Relaxed surfaces of FeMoF6 (Pmn21)

Miller indices refer to the conventional cell with roughly a = 7.6 Å, b = 7.6 Å, c = 13.1 Å. A slab's termination, or an adsorbate's site, needn't be the most stable one. Unless it was free, the lattice is the bulk crystal's, which may come from another functional.

A (001) slab (36 F, 6 Fe and 6 Mo atoms), relaxed in r2SCAN+U with the first 20 atoms held:
48
Lattice="7.6099 0 0 0 7.6621 0 0 0 27.8406" pbc="T T F"
F 0 0.053 11.983
Fe 0 1.926 12.481
Mo 0 5.759 12.624
F 0 3.763 13.12
F 1.344 1.542 13.825
F 6.266 1.542 13.825
F 1.46 6.142 14.015
F 6.15 6.142 14.015
F 3.805 1.433 15.213
F 2.212 3.906 15.358
F 5.398 3.906 15.358
F 3.805 6.13 15.504
Mo 1.895 1.918 15.768
Mo 5.715 1.918 15.768
Fe 1.91 5.752 15.86
Fe 5.7 5.752 15.86
F 0 5.384 16.192
F 0 2.414 16.34
F 1.587 7.612 16.276
F 6.023 7.612 16.276
F 2.388 6.134 7.437
F 5.222 6.134 7.437
F 0 6.292 8.736
F 0 1.518 8.827
F 1.494 3.89 8.837
F 6.116 3.89 8.837
F 3.805 2.117 9.031
Mo 1.913 5.744 9.179
Mo 5.697 5.744 9.179
Fe 1.87 1.898 9.339
Fe 5.74 1.898 9.339
F 3.805 5.17 9.682
F 2.273 7.555 9.763
F 5.337 7.555 9.763
F 1.399 5.401 11.113
F 6.211 5.401 11.113
F 1.38 2.316 11.233
F 6.229 2.316 11.233
F 2.516 2.244 17.733
F 5.093 2.244 17.733
F 2.24 5.371 17.692
F 5.37 5.371 17.692
Fe 3.805 5.655 18.853
F 3.805 7.576 18.887
Mo 3.805 1.924 19.286
F 3.805 3.929 19.704
F 2.371 1.682 20.425
F 5.239 1.682 20.425

A (010) slab (72 F, 12 Fe and 12 Mo atoms), relaxed in r2SCAN+U:
96
Lattice="7.6099 0 0 0 13.0709 0 0 0 30.0545" pbc="T T F"
F 0 6.107 7.249
F 1.583 10.283 7.343
F 6.027 10.283 7.343
F 2.329 1.427 8.691
F 5.281 1.427 8.691
F 3.805 9.382 8.662
F 0 2.859 8.942
F 1.416 8.042 8.937
F 6.194 8.042 8.937
Mo 0 6.455 9.13
Mo 1.901 9.934 9.123
Mo 5.709 9.934 9.123
Fe 3.805 0.289 9.271
Fe 1.873 3.172 9.388
Fe 5.737 3.172 9.388
F 1.499 5.077 9.392
F 6.111 5.077 9.392
F 3.805 3.504 9.544
F 2.452 11.754 9.488
F 5.158 11.754 9.488
F 0 10.461 9.631
F 2.229 9.507 11.064
F 5.381 9.507 11.064
F 3.805 0.644 11.24
F 0 7.037 11.172
F 1.538 2.83 11.282
F 6.072 2.83 11.282
F 0 10.188 12.578
F 3.805 3.855 12.673
F 1.364 5.28 12.742
F 6.246 5.28 12.742
F 2.352 11.673 12.664
F 5.258 11.673 12.664
Fe 0 6.631 13.034
Fe 1.886 9.834 13.017
Fe 5.724 9.834 13.017
Mo 1.893 3.349 13.212
Mo 5.717 3.349 13.212
Mo 3.805 13.059 13.156
F 1.383 7.999 13.325
F 6.227 7.999 13.325
F 3.805 9.474 13.31
F 2.405 1.406 13.63
F 5.205 1.406 13.63
F 0 2.827 13.774
F 1.569 10.313 14.846
F 6.041 10.313 14.846
F 0 6.031 14.89
F 2.237 3.778 15.208
F 5.373 3.778 15.208
F 3.805 12.567 15.165
F 3.805 9.363 16.282
F 1.4 7.942 16.425
F 6.21 7.942 16.425
F 2.422 1.464 16.73
F 5.188 1.464 16.73
F 0 2.94 16.745
Mo 1.912 9.886 16.843
Mo 5.698 9.886 16.843
Mo 0 6.525 16.899
Fe 3.805 0.096 17.02
Fe 1.919 3.3 17.038
Fe 5.691 3.3 17.038
F 2.441 11.816 17.313
F 5.169 11.816 17.313
F 1.453 5.139 17.39
F 6.157 5.139 17.39
F 0 10.393 17.381
F 3.805 3.654 17.477
F 0 7.18 18.814
F 2.266 9.368 18.773
F 5.344 9.368 18.773
F 3.805 0.502 18.883
F 1.576 2.974 18.991
F 6.034 2.974 18.991
F 3.805 3.929 20.423
F 0 10.043 20.512
F 1.353 5.221 20.566
F 6.257 5.221 20.566
Fe 1.932 9.711 20.668
Fe 5.678 9.711 20.668
F 2.306 11.616 20.664
F 5.304 11.616 20.664
Fe 0 6.827 20.784
Mo 1.904 3.402 20.931
Mo 5.706 3.402 20.931
Mo 3.805 12.994 20.925
F 2.389 1.51 21.117
F 5.221 1.51 21.117
F 3.805 9.398 21.112
F 0 2.849 21.392
F 1.476 7.966 21.364
F 6.134 7.966 21.364
F 2.222 3.751 22.711
F 5.388 3.751 22.711
F 3.805 12.648 22.807

A (101) slab (72 F, 12 Fe and 12 Mo atoms), relaxed in r2SCAN+U with the first 40 atoms held:
96
Lattice="7.6621 0 0 0 15.1248 0 0 0 27.9286" pbc="T T F"
F 1.542 3.557 11.543
F 6.142 3.779 11.538
F 6.12 11.119 11.543
F 1.52 11.342 11.538
F 3.906 5.318 11.565
F 3.756 12.881 11.565
F 0.053 1.288 11.778
F 7.609 8.85 11.778
Fe 1.926 1.719 12.028
Mo 1.918 5.512 12.045
Fe 5.736 9.281 12.028
Mo 5.744 13.075 12.045
Mo 5.759 1.842 12.1
Fe 5.752 5.6 12.078
Mo 1.903 9.404 12.1
Fe 1.91 13.162 12.078
F 3.763 2.271 12.35
F 3.899 9.833 12.35
F 7.612 5.797 12.566
F 5.375 7.445 12.557
F 2.297 7.456 12.58
F 0.05 13.359 12.566
F 2.287 15.008 12.557
F 5.365 15.018 12.58
F 1.542 2.204 13.866
F 5.384 4.926 13.895
F 6.12 9.766 13.866
F 2.278 12.488 13.895
F 2.414 5.054 13.97
F 5.248 12.616 13.97
F 6.142 2.31 14.062
F 1.52 9.872 14.062
Mo 1.918 3.606 15.319
F 7.612 4.2 15.309
Mo 5.744 11.168 15.319
F 0.05 11.762 15.309
F 3.906 3.092 15.388
Fe 5.752 3.678 15.379
F 3.756 10.655 15.388
Fe 1.91 11.24 15.379
F 5.685 0.11 6.676
F 1.984 7.704 6.679
F 0.126 0.324 8.429
F 7.537 7.886 8.429
F 3.937 7.066 8.502
F 3.726 14.628 8.502
Mo 1.912 7.514 8.559
Mo 5.751 15.072 8.559
Fe 5.747 7.477 8.977
Fe 1.916 15.039 8.977
F 5.446 1.245 10.123
F 1.549 6.155 10.096
F 2.217 8.81 10.123
F 6.114 13.716 10.096
F 2.342 1.403 10.202
F 5.32 8.965 10.202
F 6.185 6.059 10.273
F 1.477 13.621 10.273
F 5.311 5.085 16.56
F 2.352 12.648 16.56
F 1.523 2.229 16.843
F 6.101 2.451 16.849
F 2.271 5.048 16.782
F 6.14 9.792 16.843
F 1.562 10.014 16.849
F 5.391 12.61 16.782
F 6.122 0.006 18.022
F 1.541 7.568 18.023
F 3.749 1.592 18.12
F 3.915 9.154 18.12
F 0.063 5.096 18.183
F 7.6 12.658 18.182
F 6.171 7.399 18.402
F 1.492 14.961 18.402
Fe 5.699 5.495 18.469
Fe 1.964 13.057 18.469
Fe 5.701 1.842 18.689
Mo 1.862 5.678 18.676
Fe 1.962 9.404 18.689
Mo 5.801 13.241 18.676
Mo 1.912 1.765 18.79
F 3.741 6.115 18.848
Mo 5.752 9.328 18.79
F 3.922 13.677 18.848
F 0.015 2.121 19.071
F 5.384 3.705 19.128
F 7.649 9.683 19.071
F 2.28 11.267 19.128
F 2.275 3.733 19.209
F 5.389 11.296 19.209
F 5.313 1.204 20.297
F 2.351 8.766 20.297
F 1.264 6.063 20.373
F 6.399 13.626 20.373
F 2.298 1.295 20.518
F 5.365 8.858 20.518

A (100) slab (72 F, 12 Fe and 12 Mo atoms), relaxed in r2SCAN+U with the first 52 atoms held:
96
Lattice="7.6621 0 0 0 13.0709 0 0 0 30.916" pbc="T T F"
Fe 1.91 3.263 11.645
Mo 1.918 9.706 11.645
Mo 5.744 3.17 11.661
Fe 5.752 9.798 11.661
F 0.05 3.679 11.969
F 3.906 9.297 11.962
F 1.52 1.418 12.095
F 6.12 1.228 12.211
F 5.375 11.634 12.175
F 2.297 11.655 12.16
Mo 1.903 0.027 13.556
F 3.899 0.522 13.556
F 2.278 3.595 13.556
F 5.248 3.743 13.556
F 1.433 9.151 13.556
F 6.13 9.442 13.556
F 7.609 12.456 13.556
Fe 5.736 12.955 13.556
F 6.12 1.228 14.9
F 5.375 11.634 14.936
F 1.52 1.418 15.016
F 2.297 11.655 14.951
F 0.05 3.679 15.142
F 3.906 9.297 15.149
Mo 5.744 3.17 15.45
Fe 1.91 3.263 15.466
Mo 1.918 9.706 15.466
Fe 5.752 9.798 15.45
F 3.756 2.761 15.767
F 7.612 10.214 15.774
F 6.142 7.953 15.9
F 2.287 5.099 15.98
F 5.365 5.119 15.965
F 1.542 7.764 16.016
F 6.229 2.615 17.36
F 1.532 2.907 17.36
F 0.053 5.921 17.36
Fe 1.926 6.419 17.36
Mo 5.759 6.562 17.36
F 3.763 7.058 17.36
F 5.384 10.13 17.36
F 2.414 10.278 17.36
F 2.287 5.099 18.741
F 1.542 7.764 18.705
F 5.365 5.119 18.756
F 6.142 7.953 18.821
F 7.612 10.214 18.947
F 3.756 2.761 18.954
Mo 5.744 3.17 19.271
Fe 1.91 3.263 19.255
Mo 1.918 9.706 19.255
Fe 5.752 9.798 19.271
F 5.676 2.259 6.029
F 0.092 3.521 7.358
Mo 5.732 3.212 7.652
F 3.689 2.962 7.842
Fe 1.886 3.601 8.048
F 2.226 5.552 8.131
F 5.456 5.142 8.386
F 6.472 7.74 8.471
F 6.115 2.796 9.649
F 1.503 2.826 9.826
Fe 2.023 6.42 9.819
Mo 5.87 6.585 9.777
F 4.001 7.109 9.845
F 0.002 5.82 9.904
F 2.269 10.107 9.89
F 5.494 10.104 9.927
F 1.536 7.826 11.112
F 2.419 5.027 11.195
F 5.421 5.164 11.153
F 6.228 7.897 11.286
F 3.777 2.706 11.361
F 0.07 10.235 11.525
F 7.592 3.7 19.391
F 1.433 1.362 19.629
F 3.885 9.242 19.555
F 5.242 11.562 19.72
F 6.126 1.29 19.803
F 2.24 11.699 19.763
F 2.168 3.569 20.989
F 5.393 3.571 21.026
F 7.658 12.356 21.011
Mo 1.79 0.05 21.138
F 3.659 0.574 21.071
F 6.157 9.362 21.091
Fe 5.637 12.955 21.096
F 1.545 9.331 21.267
F 1.187 1.206 22.444
F 2.202 11.678 22.53
F 5.432 12.088 22.783
Fe 5.769 10.136 22.868
F 3.966 9.497 23.076
Mo 1.922 9.748 23.264
F 7.562 10.06 23.558
F 1.974 8.788 24.884
